Relaxed crystal structures

CaCuSF (P4/nmm), relaxed in HSE06:
{"group": "P4/nmm", "origin": 2, "cell": {"a": 3.808, "c": 8.425}, "sites": [["Ca", "2c", 0.25, 0.25, 0.3413], ["Cu", "2a", 0.75, 0.25, 0], ["S", "2c", 0.25, 0.25, 0.8238], ["F", "2b", 0.75, 0.25, 0.5]]}

Ca3Al2O6 (R3c), relaxed in HSE06:
{"group": "R3c", "cell": {"a": 10.786, "c": 26.615}, "sites": [["Ca", "6a", 0, 0, 0], ["Ca", "6a", 0, 0, 0.1185], ["Ca", "6a", 0, 0, 0.2373], ["Ca", "18b", 0.0117, 0.4899, 0.3652], ["Ca", "18b", 0.1624, 0.3467, 0.9481], ["Al", "18b", 0.0311, 0.5061, 0.5018], ["Al", "18b", 0.1781, 0.3577, 0.0669], ["O", "18b", 0.0423, 0.1792, 0.062], ["O", "18b", 0.0254, 0.2395, 0.3809], ["O", "18b", 0.0665, 0.3681, 0.5197], ["O", "18b", 0.0909, 0.2192, 0.2773], ["O", "18b", 0.1824, 0.1011, 0.1799], ["O", "18b", 0.1681, 0.4356, 0.6235]]}
